Relaxed structures from a DFT study of one HF molecule in hydrogenated amorphous silicon, with 10% H (modelled as H12Si108)

They can include metastable forms, forms that only their symmetry keeps from distorting, and reference structures, such as a clean host or a free molecule. Many lattices were held, and may come from another functional. Learned potentials proposed many of the starting structures, and made any amorphous part.

A cell of the film with one added HF (1 F, 13 H and 108 Si atoms), relaxed in r2SCAN+rVV10:
122
Lattice="13.5731 0.2809 -0.1255 0.2768 13.2642 -0.0296 -0.1275 -0.0315 12.9481" pbc="T T T"
Si 12.756 11.515 0.02
Si 0.353 1.568 0.084
Si 2.939 10.122 0.092
H 12.356 10.09 0.149
H 11.315 1.013 0.155
Si 1.533 3.51 0.349
Si 7.274 3.377 0.469
Si 10.774 2.324 0.61
H 12.471 7.911 0.578
H 11.877 3.317 0.707
Si 8.748 8.698 1.048
Si 6.835 7.285 1.141
Si 0.284 7.328 1.166
Si 9.031 12.713 1.188
Si 3.379 2.33 1.27
Si 7.146 1.16 1.382
Si 7.626 10.775 1.352
H 11.903 5.933 1.838
Si 0.864 5.164 1.869
Si 3.122 5.792 1.883
Si 7.433 5.127 1.97
Si 2.929 11.341 2.138
Si 12.781 12.327 2.219
Si 0.181 0.787 2.374
H 11.4 9.576 2.428
Si 2.59 0.47 2.499
Si 10.41 1.95 2.842
Si 10.331 8.592 2.792
Si 3.935 3.92 2.941
Si 10.531 12.873 2.933
Si 11.173 6.413 3.042
Si 1.092 8.518 3.011
Si 5.693 8.089 3.087
Si 3.349 7.646 3.235
Si 0.919 10.804 3.312
Si 6.534 10.26 3.412
Si 9.287 5.213 3.457
Si 6.532 0.772 3.609
Si 12.567 2.457 3.74
Si 5.973 4.593 3.724
Si 4.434 11.07 3.897
Si 0.27 4.179 4.012
Si 4.317 0.116 4.172
Si 9.101 3.061 4.397
Si 8.772 12.823 4.579
Si 6.819 2.766 4.797
Si 6.35 6.631 4.822
Si 2.519 4.084 4.856
Si 12.574 6.148 4.918
Si 0.588 7.515 5.025
Si 9.569 8.93 4.999
Si 8.64 6.699 5.128
Si 2.683 6.529 5.227
Si 7.949 10.662 5.266
Si 1.177 11.097 5.66
Si 9.595 1.284 5.854
Si 11.972 1.521 5.87
Si 3.446 10.382 5.926
H 11.427 12.618 6.207
Si 4.423 0.683 6.432
Si 13.689 9.455 6.461
F 11.075 11.79 6.536
Si 11.36 8.979 6.576
Si 3.036 2.621 6.667
Si 3.554 8.116 6.702
Si 0.378 13.074 6.77
Si 5.586 7.168 6.917
Si 6.184 2.174 7.045
Si 11.628 6.678 7.032
Si 9.407 5.948 7.181
Si 6.843 10.78 7.416
Si 4.607 11.758 7.467
Si 1.373 1.561 7.816
Si 8.386 1.829 7.775
Si 11.55 2.644 7.928
Si 4.52 3.429 8.268
Si 9.539 3.828 8.274
Si 6.579 8.651 8.384
Si 10.227 9.53 8.546
Si 4.802 5.736 8.615
Si 8.704 7.697 8.587
Si 0.891 8.457 8.775
Si 13.442 12.746 8.85
Si 3.17 7.592 8.947
Si 8.629 11.284 8.872
Si 13.534 3.162 9.005
Si 12.786 7.144 9.098
Si 8.939 0.274 9.418
Si 11.28 0.845 9.533
Si 3.313 11.577 9.46
Si 1.673 0.231 9.676
Si 1.107 10.609 9.726
Si 0.267 4.97 10.12
Si 4.959 8.573 10.238
Si 11.333 8.614 10.407
Si 9.76 4.556 10.518
Si 6.361 5.598 10.456
Si 3.948 2.954 10.573
Si 8.512 6.514 10.562
Si 7.593 1.436 11.006
Si 12.513 2.245 10.976
Si 8.313 10.45 11.048
H 12.343 9.489 11.064
Si 6.165 3.418 11.231
Si 11.982 4.524 11.24
H 1.184 8.213 11.266
Si 4.39 10.54 11.323
Si 2.278 4.518 11.377
H 9.463 11.205 11.646
Si 9.301 8.369 11.727
Si 1.802 0.216 11.97
Si 5.447 7.036 12.025
Si 1.143 11.298 12
Si 8.997 2.957 12.101
H 11.623 12.148 12.089
Si 3.917 1.215 12.181
Si 6.442 11.206 12.247
Si 6.056 0.265 12.392
H 11.949 5.099 12.618
Si 3.324 6.255 12.573
Si 1.806 7.996 12.618
H 9.524 12.739 12.786

A cell of the film with one added HF (1 F, 13 H and 108 Si atoms), relaxed in r2SCAN+rVV10:
122
Lattice="13.5731 0.2809 -0.1255 0.2768 13.2642 -0.0296 -0.1275 -0.0315 12.9481" pbc="T T T"
Si 12.755 11.523 0.024
Si 0.35 1.569 0.091
H 10.916 5.606 0.076
Si 2.94 10.122 0.094
H 11.324 1.046 0.16
H 12.342 10.101 0.151
Si 1.526 3.513 0.355
F 10.063 5.899 0.399
Si 7.274 3.382 0.472
Si 10.762 2.346 0.618
H 12.467 7.893 0.58
H 11.856 3.355 0.707
Si 8.752 8.701 1.04
Si 6.849 7.274 1.146
Si 0.285 7.321 1.165
Si 9.031 12.713 1.187
Si 3.374 2.331 1.273
Si 7.629 10.773 1.347
Si 7.148 1.163 1.387
Si 0.864 5.162 1.885
Si 3.122 5.788 1.883
Si 7.45 5.118 1.986
H 12.02 5.934 1.979
Si 2.928 11.34 2.139
Si 12.782 12.33 2.223
Si 0.177 0.793 2.385
H 11.412 9.571 2.441
Si 2.588 0.47 2.503
Si 10.338 8.585 2.786
Si 10.407 1.953 2.852
Si 3.935 3.919 2.945
Si 10.533 12.872 2.93
Si 1.086 8.512 3.012
Si 11.181 6.411 3.107
Si 5.694 8.082 3.081
Si 3.348 7.643 3.233
Si 0.918 10.799 3.308
Si 6.528 10.255 3.4
Si 9.302 5.181 3.479
Si 6.538 0.773 3.617
Si 5.976 4.587 3.725
Si 12.562 2.452 3.764
Si 4.435 11.071 3.896
Si 0.265 4.176 4.037
Si 4.32 0.116 4.173
Si 9.108 3.033 4.441
Si 8.779 12.798 4.576
Si 6.821 2.765 4.807
Si 6.351 6.627 4.821
Si 2.519 4.082 4.862
Si 12.578 6.148 4.968
Si 0.589 7.513 5.03
Si 9.562 8.924 4.987
Si 8.643 6.689 5.124
Si 2.685 6.528 5.227
Si 7.938 10.647 5.258
Si 1.184 11.094 5.653
Si 9.616 1.214 5.872
Si 11.958 1.468 5.872
Si 3.449 10.38 5.924
Si 4.422 0.683 6.432
Si 13.698 9.462 6.459
Si 11.357 9.019 6.568
Si 3.031 2.616 6.67
Si 3.556 8.116 6.701
Si 0.357 13.046 6.763
Si 5.587 7.167 6.917
Si 6.181 2.173 7.048
Si 11.626 6.717 7.058
Si 9.408 5.965 7.181
Si 6.833 10.786 7.408
Si 4.599 11.762 7.466
Si 1.364 1.534 7.796
Si 8.389 1.831 7.762
Si 11.556 2.638 7.909
Si 4.513 3.426 8.272
Si 9.548 3.831 8.253
Si 6.571 8.66 8.38
Si 10.228 9.559 8.544
Si 4.797 5.735 8.614
Si 8.699 7.723 8.568
Si 0.893 8.465 8.781
Si 13.428 12.735 8.846
Si 3.171 7.595 8.946
Si 8.618 11.309 8.858
Si 13.541 3.147 8.992
Si 12.783 7.163 9.116
Si 8.928 0.293 9.421
Si 11.274 0.845 9.524
Si 3.311 11.577 9.462
Si 1.663 0.225 9.672
Si 1.106 10.613 9.735
Si 0.29 4.971 10.079
Si 4.96 8.573 10.242
Si 6.362 5.604 10.448
Si 11.326 8.637 10.415
Si 9.737 4.557 10.497
Si 8.509 6.536 10.537
Si 3.945 2.958 10.577
Si 7.581 1.44 11.011
Si 12.525 2.217 10.966
Si 8.312 10.471 11.034
Si 11.991 4.49 11.146
H 12.333 9.515 11.071
Si 6.161 3.426 11.236
H 1.186 8.213 11.265
Si 4.39 10.541 11.325
Si 2.273 4.518 11.382
H 9.463 11.228 11.628
Si 9.281 8.389 11.714
Si 1.796 0.219 11.968
Si 5.454 7.034 12.029
Si 1.143 11.299 12.006
Si 8.988 2.96 12.095
H 11.63 12.168 12.092
Si 3.911 1.219 12.184
Si 6.442 11.214 12.245
Si 6.048 0.269 12.402
H 12.064 5.071 12.545
Si 3.327 6.255 12.574
Si 1.806 7.995 12.618
H 9.522 12.747 12.783

A cell of the film with one added HF (1 F, 13 H and 108 Si atoms), relaxed in r2SCAN+rVV10:
122
Lattice="13.5731 0.2809 -0.1255 0.2768 13.2642 -0.0296 -0.1275 -0.0315 12.9481" pbc="T T T"
Si 12.754 11.529 0.016
Si 0.355 1.56 0.086
Si 2.945 10.116 0.081
H 12.334 10.108 0.135
H 11.324 1.036 0.17
Si 1.522 3.509 0.349
Si 7.291 3.38 0.484
Si 10.792 2.347 0.637
H 12.472 7.914 0.571
H 11.903 3.33 0.745
Si 8.748 8.702 1.036
Si 6.841 7.281 1.14
Si 0.283 7.327 1.16
Si 9.039 12.71 1.2
Si 3.368 2.343 1.282
Si 7.625 10.776 1.342
Si 7.171 1.169 1.423
H 11.896 5.925 1.831
Si 0.857 5.162 1.871
Si 3.115 5.788 1.883
Si 7.44 5.126 1.982
Si 2.93 11.337 2.123
Si 12.783 12.329 2.217
Si 0.181 0.79 2.381
H 11.405 9.566 2.423
Si 2.591 0.466 2.492
Si 10.329 8.585 2.777
Si 10.41 1.942 2.862
Si 10.539 12.863 2.945
Si 3.932 3.925 2.952
Si 11.165 6.403 3.035
Si 1.095 8.519 3.001
Si 5.693 8.084 3.082
Si 3.348 7.643 3.232
Si 0.921 10.804 3.299
Si 6.531 10.257 3.398
Si 9.293 5.184 3.473
Si 6.544 0.771 3.636
Si 5.975 4.59 3.727
Si 12.565 2.443 3.768
Si 4.432 11.067 3.881
Si 0.259 4.173 4.018
Si 4.318 0.114 4.16
Si 9.112 3.032 4.44
Si 8.786 12.797 4.594
Si 6.824 2.772 4.81
Si 6.352 6.629 4.82
Si 2.509 4.083 4.863
Si 12.568 6.155 4.911
Si 0.583 7.518 5.014
Si 9.56 8.923 4.981
Si 8.642 6.689 5.124
Si 2.676 6.526 5.225
Si 7.936 10.644 5.261
Si 1.18 11.097 5.645
Si 9.617 1.221 5.888
Si 11.961 1.474 5.883
Si 3.44 10.366 5.9
Si 4.414 0.675 6.416
Si 13.693 9.463 6.449
Si 11.353 9.021 6.56
Si 3.026 2.612 6.669
Si 3.553 8.11 6.695
Si 0.358 13.05 6.77
Si 5.587 7.166 6.915
Si 6.18 2.166 7.038
Si 11.622 6.713 7.021
Si 9.409 5.959 7.182
Si 6.825 10.783 7.408
Si 4.581 11.74 7.44
Si 1.36 1.543 7.81
Si 8.383 1.834 7.778
Si 11.557 2.645 7.918
Si 4.519 3.432 8.259
Si 9.548 3.832 8.27
Si 6.575 8.656 8.381
Si 10.223 9.565 8.536
Si 4.806 5.738 8.619
Si 8.705 7.716 8.574
Si 0.886 8.456 8.771
Si 3.172 7.598 8.943
Si 8.611 11.311 8.86
Si 13.425 12.736 8.853
Si 13.535 3.156 9.007
Si 12.781 7.15 9.09
Si 8.932 0.294 9.437
Si 3.286 11.542 9.434
F 5.511 0.152 9.467
Si 11.274 0.854 9.534
Si 1.668 0.213 9.67
H 4.864 0.804 9.723
Si 1.086 10.6 9.733
Si 0.262 4.971 10.11
Si 4.963 8.575 10.241
Si 11.333 8.633 10.393
Si 9.766 4.569 10.514
Si 6.372 5.6 10.456
Si 3.962 2.973 10.588
Si 8.519 6.53 10.55
Si 12.511 2.244 10.981
Si 8.314 10.472 11.04
Si 7.629 1.449 11.057
H 12.345 9.503 11.053
Si 6.187 3.419 11.243
Si 11.985 4.527 11.238
H 1.188 8.203 11.258
Si 4.39 10.551 11.31
Si 2.265 4.519 11.38
H 9.467 11.225 11.633
Si 9.3 8.387 11.713
Si 1.812 0.217 11.965
Si 5.451 7.033 12.025
Si 1.144 11.296 12.001
Si 9.024 2.986 12.123
H 11.636 12.18 12.082
Si 3.928 1.22 12.214
Si 6.441 11.229 12.241
Si 6.078 0.285 12.444
H 11.952 5.106 12.615
Si 3.328 6.248 12.573
Si 1.808 7.989 12.612
H 9.532 12.746 12.797

A cell of the film with one added HF (1 F, 13 H and 108 Si atoms), relaxed in r2SCAN+rVV10:
122
Lattice="13.5731 0.2809 -0.1255 0.2768 13.2642 -0.0296 -0.1275 -0.0315 12.9481" pbc="T T T"
Si 12.944 11.54 0
Si 0.362 1.578 0.103
Si 2.983 10.12 0.123
H 12.953 10.06 0.127
H 11.314 1.007 0.179
Si 1.522 3.527 0.374
Si 7.274 3.374 0.497
Si 10.78 2.321 0.639
H 12.444 7.913 0.63
F 10.68 10.502 0.572
H 11.888 3.309 0.736
Si 8.663 8.659 1.07
Si 6.778 7.247 1.176
Si 0.267 7.34 1.201
Si 9.025 12.713 1.206
Si 3.377 2.353 1.293
Si 7.15 1.162 1.419
H 10.995 10.035 1.358
Si 7.6 10.772 1.379
Si 0.848 5.173 1.903
Si 3.103 5.809 1.905
H 11.879 5.897 1.862
Si 7.419 5.107 2.011
Si 2.935 11.349 2.159
Si 12.808 12.35 2.206
Si 0.195 0.811 2.4
Si 2.603 0.481 2.516
H 11.359 9.43 2.539
Si 10.41 1.95 2.873
Si 10.219 8.465 2.854
Si 10.543 12.874 2.935
Si 3.917 3.939 2.967
Si 1.078 8.536 3.04
Si 11.155 6.337 3.085
Si 5.666 8.079 3.121
Si 3.325 7.651 3.271
Si 0.921 10.823 3.332
Si 6.504 10.253 3.427
Si 9.263 5.16 3.514
Si 6.534 0.759 3.64
Si 12.563 2.452 3.787
Si 5.959 4.575 3.76
Si 4.417 11.071 3.932
Si 0.259 4.179 4.051
Si 4.317 0.116 4.197
Si 9.092 3.011 4.458
Si 8.792 12.791 4.593
Si 6.807 2.749 4.832
Si 2.508 4.095 4.886
Si 6.33 6.617 4.852
Si 12.567 6.152 4.958
Si 0.565 7.531 5.049
Si 9.528 8.906 5.054
Si 8.619 6.667 5.17
Si 2.658 6.538 5.261
Si 7.923 10.648 5.275
Si 1.173 11.112 5.681
Si 9.616 1.209 5.902
Si 11.956 1.478 5.902
Si 3.433 10.387 5.959
Si 4.418 0.691 6.454
Si 13.684 9.476 6.487
Si 11.346 9.02 6.604
Si 3.029 2.628 6.689
Si 3.538 8.123 6.733
Si 0.354 13.064 6.797
Si 5.57 7.174 6.941
Si 6.18 2.172 7.077
Si 11.62 6.715 7.069
Si 9.407 5.953 7.221
Si 6.83 10.788 7.426
Si 4.605 11.771 7.482
Si 1.358 1.563 7.822
Si 8.389 1.827 7.793
Si 11.554 2.646 7.94
Si 4.515 3.437 8.287
Si 9.545 3.827 8.3
Si 6.57 8.66 8.399
Si 4.789 5.743 8.639
Si 8.697 7.716 8.603
Si 10.218 9.56 8.583
Si 0.885 8.483 8.816
Si 8.606 11.308 8.882
Si 13.448 12.761 8.887
Si 13.531 3.172 9.023
Si 3.16 7.6 8.979
Si 12.775 7.174 9.143
Si 8.936 0.29 9.452
Si 3.333 11.598 9.478
Si 11.281 0.858 9.562
Si 1.691 0.255 9.687
Si 1.137 10.64 9.752
Si 0.253 4.983 10.14
Si 4.96 8.577 10.258
Si 9.751 4.566 10.543
Si 6.352 5.612 10.473
Si 11.308 8.632 10.457
Si 3.958 2.996 10.595
Si 8.498 6.527 10.574
Si 7.598 1.452 11.038
Si 12.514 2.256 11
H 12.296 9.506 11.144
Si 8.304 10.469 11.058
Si 6.176 3.437 11.253
Si 11.973 4.533 11.264
H 1.139 8.257 11.3
Si 4.407 10.545 11.338
Si 2.261 4.535 11.4
H 9.452 11.261 11.592
Si 9.263 8.37 11.755
Si 1.862 0.295 11.973
Si 5.42 7.032 12.047
Si 1.288 11.389 12.002
H 11.768 12.004 12.012
Si 9.004 2.968 12.134
Si 3.955 1.275 12.204
Si 6.443 11.223 12.265
Si 6.064 0.281 12.423
H 11.942 5.107 12.643
Si 3.288 6.28 12.59
Si 1.775 8.027 12.643
H 9.496 12.755 12.794

A cell of the film with one added HF (1 F, 13 H and 108 Si atoms), relaxed in r2SCAN+rVV10:
122
Lattice="13.5731 0.2809 -0.1255 0.2768 13.2642 -0.0296 -0.1275 -0.0315 12.9481" pbc="T T T"
Si 0.343 1.545 0.036
Si 2.933 10.1 0.043
Si 12.75 11.491 -0.034
H 11.307 0.994 0.121
H 12.346 10.068 0.104
Si 1.524 3.487 0.298
Si 7.271 3.358 0.417
H 12.465 7.889 0.526
Si 10.768 2.308 0.569
H 11.873 3.299 0.664
Si 8.745 8.673 0.994
Si 0.277 7.305 1.114
Si 6.833 7.26 1.089
Si 9.015 12.683 1.145
Si 3.37 2.305 1.219
Si 7.14 1.141 1.329
Si 7.616 10.745 1.298
Si 0.856 5.142 1.817
Si 3.112 5.769 1.831
H 11.898 5.909 1.792
Si 7.432 5.104 1.922
Si 2.918 11.319 2.089
Si 12.785 12.311 2.162
Si 0.172 0.777 2.331
H 11.393 9.55 2.385
Si 2.579 0.449 2.451
Si 10.323 8.563 2.742
Si 10.405 1.949 2.806
Si 3.926 3.898 2.888
Si 10.527 12.872 2.877
Si 11.167 6.384 2.997
Si 5.686 8.063 3.032
Si 1.084 8.492 2.962
Si 3.342 7.622 3.185
Si 0.911 10.778 3.269
Si 9.282 5.179 3.412
Si 6.524 10.235 3.356
Si 6.508 0.766 3.552
Si 12.561 2.44 3.71
Si 5.964 4.572 3.67
Si 4.426 11.048 3.846
Si 0.266 4.157 3.961
Si 4.303 0.094 4.125
Si 9.093 3.036 4.377
Si 8.736 12.818 4.531
Si 6.809 2.751 4.751
Si 2.515 4.058 4.806
Si 6.343 6.608 4.77
Si 12.57 6.121 4.873
Si 0.588 7.483 4.976
Si 9.56 8.896 4.951
H 11.117 11.889 5.043
Si 8.633 6.67 5.077
Si 2.683 6.501 5.177
Si 7.939 10.636 5.21
Si 1.171 11.071 5.618
Si 9.61 1.241 5.817
Si 11.959 1.483 5.826
Si 3.44 10.359 5.876
F 11.323 11.634 5.938
Si 4.415 0.662 6.385
Si 13.696 9.42 6.413
Si 11.363 8.947 6.522
Si 3.024 2.597 6.621
Si 3.55 8.093 6.652
Si 0.348 13.044 6.714
Si 5.582 7.146 6.867
Si 6.177 2.153 6.995
Si 11.624 6.65 6.987
Si 9.401 5.926 7.132
Si 6.835 10.76 7.363
Si 4.598 11.737 7.417
Si 8.382 1.81 7.72
Si 1.356 1.526 7.756
Si 11.55 2.633 7.87
Si 4.511 3.406 8.219
Si 9.536 3.807 8.225
Si 6.575 8.631 8.333
Si 8.703 7.684 8.531
Si 10.231 9.519 8.487
Si 4.799 5.713 8.564
Si 0.891 8.43 8.728
Si 8.628 11.272 8.81
Si 13.423 12.717 8.793
Si 3.169 7.567 8.897
Si 13.531 3.137 8.957
Si 12.783 7.12 9.051
Si 8.933 0.262 9.368
Si 3.304 11.554 9.409
Si 11.273 0.831 9.478
Si 1.657 0.204 9.621
Si 1.097 10.586 9.675
Si 0.263 4.945 10.072
Si 4.955 8.551 10.188
Si 6.36 5.579 10.402
Si 11.332 8.597 10.352
Si 3.944 2.934 10.524
Si 9.756 4.537 10.468
Si 8.511 6.499 10.507
Si 12.504 2.222 10.927
Si 7.588 1.418 10.958
H 12.341 9.471 11.011
Si 8.315 10.435 10.989
Si 6.161 3.399 11.181
Si 11.977 4.502 11.19
H 1.18 8.192 11.215
Si 2.273 4.496 11.329
Si 4.384 10.518 11.272
H 9.46 11.196 11.589
Si 9.299 8.353 11.671
Si 1.79 0.195 11.915
Si 1.138 11.275 11.948
Si 5.444 7.013 11.974
H 11.617 12.128 12.037
Si 3.907 1.191 12.129
Si 8.996 2.937 12.052
Si 6.44 11.186 12.189
Si 6.048 0.244 12.339
Si 3.32 6.233 12.523
H 11.943 5.079 12.568
Si 1.801 7.973 12.567
H 9.528 12.707 12.752

A cell of the film with one added HF (1 F, 13 H and 108 Si atoms), relaxed in r2SCAN+rVV10:
122
Lattice="13.0923 -0.1068 0.4186 -0.1023 13.1515 -0.1951 0.4196 -0.1973 13.6696" pbc="T T T"
H 2.508 1.569 0.056
Si 6.393 7.105 0.103
H 3.511 3.295 0.314
Si 9.194 2.646 0.431
Si 2.084 5.987 0.364
H 6.927 0.468 0.45
Si 12.293 4.699 0.6
Si 4.521 8.494 0.645
Si 8.841 10.154 0.57
Si 4.952 10.797 0.67
Si 9.52 12.306 1.132
Si 5.891 5.056 1.348
Si 11.369 2.691 1.387
Si 3.592 4.355 1.362
Si 0.168 6.326 1.71
Si 3.104 11.767 1.722
Si 11.781 12.345 1.74
Si 6.85 10.593 1.848
Si 7.865 3.866 1.901
Si 9.305 5.779 2.043
Si 7.819 7.532 1.989
Si 12.926 10.198 1.957
Si 9.678 8.937 2.351
Si 11.895 8.19 2.615
Si 4.32 7.936 2.925
Si 8.082 12.172 2.924
Si 1.465 10.795 3.134
Si 3.318 0.648 3.161
Si 6.113 6.504 3.177
Si 2.825 3.04 3.303
Si 11.688 2.565 3.721
Si 5.849 9.509 3.725
Si 0.779 5.999 3.983
Si 1.217 12.979 3.98
Si 12.138 0.239 4.062
Si 7.795 2.948 4.09
Si 9.277 10.534 4.084
Si 0.608 3.631 4.224
Si 10.025 5.997 4.359
Si 7.365 0.673 4.51
Si 2.748 7.354 4.566
Si 5.048 0.149 4.824
Si 11.981 7.287 4.801
Si 9.921 3.715 4.878
Si 1.599 9.348 4.998
Si 7.72 9.18 5.178
Si 4.92 11.03 5.277
Si 10.64 12.054 5.265
Si 3.833 3.332 5.416
Si 6.363 6.118 5.465
Si 6.197 3.828 5.554
Si 8.509 7.103 5.884
Si 1.986 12.812 6.162
Si 8.79 0.058 6.3
Si 4.309 6.859 6.418
Si 2.88 10.678 6.383
Si 3.891 1.225 6.534
Si 12.663 8.758 6.526
Si 6.426 10.175 6.84
Si 12.923 3.355 6.945
Si 10.558 3.538 7.109
Si 3.138 4.891 7.062
Si 11.633 10.878 7.05
Si 8.973 1.918 7.711
Si 6.954 3.234 7.694
Si 7.915 11.686 7.703
Si 0.887 5.231 7.774
Si 13.221 12.459 7.898
Si 5.45 8.347 8
Si 9.223 7.904 8.124
Si 9.668 10.263 8.27
Si 5.167 1.912 8.395
Si 13.018 7.263 8.398
Si 13.066 1.573 8.45
Si 2.465 10.179 8.69
H 4.53 6.216 8.826
Si 3.624 3.549 8.938
H 7.495 12.522 8.857
Si 10.284 4.707 9.153
Si 7.244 7.248 9.247
H 5.316 12.067 9.365
H 5.478 0.929 9.46
Si 1.651 2.444 9.479
Si 6.805 4.923 9.491
Si 10.92 6.91 9.476
Si 1.063 11.877 9.481
Si 1.351 8.274 9.614
Si 4.306 9.29 9.762
Si 9.203 1.585 9.992
Si 0.75 4.504 10.148
Si 4.505 5.407 10.104
Si 11.541 1.559 10.215
Si 5.632 11.054 10.405
H 3.689 0.327 10.501
H 7.104 10.828 10.466
Si 10.012 10.768 10.524
Si 8.576 3.862 10.558
Si 2.228 0.569 10.7
Si 11.627 3.757 10.831
Si 3.327 7.432 10.821
Si 12.293 11.052 11.108
Si 9.401 -0.219 11.505
Si 7.335 7.889 11.604
H 6.275 8.939 11.768
Si 13.059 8.96 11.843
Si 11.123 7.543 11.902
Si 11.725 0.042 12.048
F 6.131 2.238 11.991
Si 9.344 9.063 12.058
H 5.76 1.417 12.271
Si 9.916 4.065 12.443
Si 1.476 4.467 12.401
Si 4.815 11.764 12.437
H 2.114 3.118 12.476
H 5.212 0.062 12.929
Si 1.925 0.552 12.986
Si 3.045 7.831 13.107
Si 1.405 9.53 13.234
Si 2.598 11.562 13.2
Si 8.765 0.34 13.637
Si 10.882 5.808 13.605
Si 12.81 0.652 14.029

A cell of the film with one added HF (1 F, 13 H and 108 Si atoms), relaxed in r2SCAN+rVV10:
122
Lattice="13.0923 -0.1068 0.4186 -0.1023 13.1515 -0.1951 0.4196 -0.1973 13.6696" pbc="T T T"
H 2.5 1.576 0.06
Si 6.389 7.113 0.104
H 3.51 3.309 0.288
H 6.998 0.33 0.374
Si 9.192 2.652 0.434
Si 2.081 5.989 0.367
Si 12.287 4.698 0.597
Si 4.518 8.505 0.639
Si 8.833 10.142 0.569
Si 4.946 10.809 0.654
H 6.129 1.163 1.143
Si 9.541 12.28 1.143
Si 5.885 5.066 1.341
Si 11.369 2.688 1.386
Si 3.591 4.352 1.35
F 5.547 1.706 1.673
Si 0.162 6.326 1.706
Si 3.104 11.772 1.723
Si 11.797 12.337 1.743
Si 6.839 10.594 1.841
Si 7.857 3.878 1.899
Si 9.303 5.781 2.04
Si 7.817 7.537 1.99
Si 12.936 10.192 1.954
Si 9.676 8.936 2.354
Si 11.893 8.191 2.612
Si 4.312 7.942 2.918
Si 8.074 12.173 2.915
Si 1.467 10.795 3.136
Si 3.285 0.641 3.169
Si 6.106 6.512 3.172
Si 2.818 3.03 3.293
Si 11.684 2.563 3.721
Si 5.838 9.514 3.722
Si 0.773 5.996 3.979
Si 1.198 12.972 3.992
Si 12.128 0.235 4.064
Si 7.788 2.948 4.082
Si 9.268 10.535 4.081
Si 0.606 3.628 4.218
Si 10.022 5.999 4.354
Si 7.351 0.673 4.503
Si 2.743 7.351 4.559
Si 5.031 0.147 4.818
Si 11.978 7.287 4.797
Si 9.913 3.716 4.871
Si 1.595 9.345 4.996
Si 7.71 9.18 5.173
Si 4.912 11.032 5.279
Si 10.628 12.055 5.263
Si 3.823 3.326 5.409
Si 6.188 3.826 5.545
Si 6.356 6.116 5.458
Si 8.502 7.102 5.876
Si 1.976 12.806 6.169
Si 8.776 0.055 6.293
Si 4.304 6.857 6.412
Si 2.873 10.672 6.384
Si 3.881 1.221 6.534
Si 12.658 8.757 6.522
Si 6.418 10.172 6.839
Si 12.919 3.352 6.94
Si 11.626 10.876 7.044
Si 10.554 3.537 7.1
Si 3.13 4.889 7.051
Si 8.966 1.919 7.697
Si 6.946 3.233 7.685
Si 7.907 11.683 7.7
Si 0.881 5.229 7.769
Si 13.212 12.452 7.904
Si 5.44 8.345 7.996
Si 9.214 7.899 8.116
Si 9.661 10.257 8.258
Si 13.064 1.57 8.444
Si 5.161 1.911 8.39
Si 13.01 7.261 8.394
Si 2.459 10.173 8.69
H 4.527 6.215 8.815
Si 3.615 3.548 8.926
H 7.491 12.518 8.856
Si 10.282 4.703 9.148
Si 7.236 7.25 9.244
H 5.307 12.049 9.35
H 5.477 0.946 9.472
Si 1.645 2.44 9.476
Si 6.798 4.924 9.481
Si 10.912 6.909 9.472
Si 1.061 11.873 9.484
Si 1.343 8.27 9.611
Si 4.301 9.286 9.762
Si 9.206 1.587 9.976
Si 0.752 4.505 10.144
Si 4.494 5.408 10.093
Si 11.544 1.566 10.212
H 7.093 10.814 10.448
Si 5.621 11.05 10.406
H 3.682 0.321 10.49
Si 10.02 10.747 10.511
Si 8.572 3.864 10.554
Si 2.224 0.568 10.699
Si 11.627 3.763 10.829
Si 3.32 7.429 10.818
Si 12.292 11.045 11.108
Si 9.309 12.914 11.262
Si 7.33 7.889 11.602
H 6.274 8.942 11.764
Si 13.059 8.955 11.845
Si 11.12 7.54 11.9
Si 11.731 0.04 12.038
Si 9.34 9.058 12.055
Si 9.916 4.066 12.44
Si 1.471 4.471 12.4
Si 4.829 11.807 12.43
H 2.105 3.12 12.473
H 5.246 0.098 12.87
Si 1.926 0.552 12.987
Si 3.044 7.829 13.104
Si 1.413 9.535 13.228
Si 2.611 11.566 13.195
Si 8.857 0.315 13.6
Si 10.877 5.81 13.605
Si 12.809 0.647 14.026
